Relaxed point defects in Pd7Au5 (C2/m)

Each is one defect in a periodic cell, named by the atoms that it adds and removes. Nearby atoms may have rearranged, and its site needn't be the most stable one. Unless it was free, the lattice is the bulk crystal's, which may come from another functional.

One interstitial Be atom (Au35BePd49), relaxed in r2SCAN with the lattice free:
85
Lattice="-4.9371 0 9.3304 -7.3247 -9.92 -0.0027 -9.8742 -19.84 18.6607" pbc="T T T"
Pd -8.119 -11.339 2.303
Pd -3.257 -2.859 2.301
Au -5.701 -7.089 2.362
Au -9.779 -14.205 4.649
Au -9.728 -11.426 4.562
Pd -7.336 -9.922 4.641
Pd -7.314 -7.077 4.642
Pd -4.89 -5.677 4.665
Au -6.499 -8.5 6.949
Pd -8.974 -12.767 6.965
Pd -8.886 -9.922 7.042
Pd -4.082 -7.099 6.975
Au -6.519 -5.68 6.953
Pd -4.094 -4.294 6.98
Pd -4.14 -1.548 7.074
Pd -12.236 -18.426 9.309
Pd -12.245 -15.605 9.321
Au -9.83 -14.169 9.277
Au -7.338 -12.745 9.35
Au -9.822 -11.341 9.308
Pd -12.237 -9.922 9.325
Au -9.822 -8.504 9.308
Au -7.338 -7.099 9.35
Au -7.338 -4.271 9.348
Pd -12.26 -12.794 9.364
Au -7.305 -9.922 9.397
Au -10.643 -18.399 11.646
Pd -13.045 -19.842 11.675
Pd -13.075 -17.007 11.654
Au -10.647 -15.578 11.68
Pd -13.084 -14.183 11.673
Pd -8.188 -14.161 11.659
Au -10.639 -12.756 11.692
Pd -8.177 -11.337 11.675
Au -10.636 -9.922 11.696
Pd -8.177 -8.508 11.675
Pd -8.188 -5.683 11.659
Au -14.715 -22.67 13.982
Pd -12.285 -21.279 13.968
Au -14.708 -19.842 13.983
Pd -12.285 -18.406 13.968
Au -14.715 -17.014 13.982
Pd -9.83 -16.995 13.989
Pd -12.268 -15.589 13.967
Pd -9.827 -14.168 13.995
Pd -12.251 -12.768 13.973
Pd -9.824 -11.335 13.996
Pd -9.824 -8.509 13.996
Pd -13.92 -24.095 16.296
Pd -13.906 -21.254 16.297
Au -11.438 -19.842 16.265
Pd -13.906 -18.43 16.297
Au -11.483 -16.984 16.277
Pd -13.92 -15.59 16.296
Pd -9.031 -15.551 16.31
Au -11.456 -14.165 16.283
Pd -9.019 -12.745 16.305
Au -11.436 -11.344 16.28
Pd -9.017 -9.922 16.305
Au -14.767 -25.516 18.607
Au -14.757 -22.683 18.595
Pd -17.173 -21.259 18.639
Au -14.755 -19.842 18.604
Au -14.757 -17.002 18.595
Pd -17.197 -26.891 18.694
Pd -17.182 -24.08 18.652
Au -12.264 -21.262 18.666
Au -12.264 -18.423 18.666
Au -12.275 -15.573 18.679
Pd -17.993 -28.346 20.964
Pd -18.021 -25.501 21.004
Au -15.584 -24.107 21.01
Pd -18.012 -22.677 20.984
Au -15.58 -21.286 20.976
Pd -13.119 -19.842 20.97
Pd -13.131 -16.986 20.962
Au -19.602 -28.259 23.222
Pd -14.87 -19.842 23.22
Au -19.653 -25.48 23.309
Pd -17.205 -24.096 23.298
Pd -14.767 -22.689 23.32
Be -13.225 -19.842 24.542
Pd -18.848 -26.917 25.626
Au -16.42 -22.7 25.607
Pd -14.014 -18.296 25.735
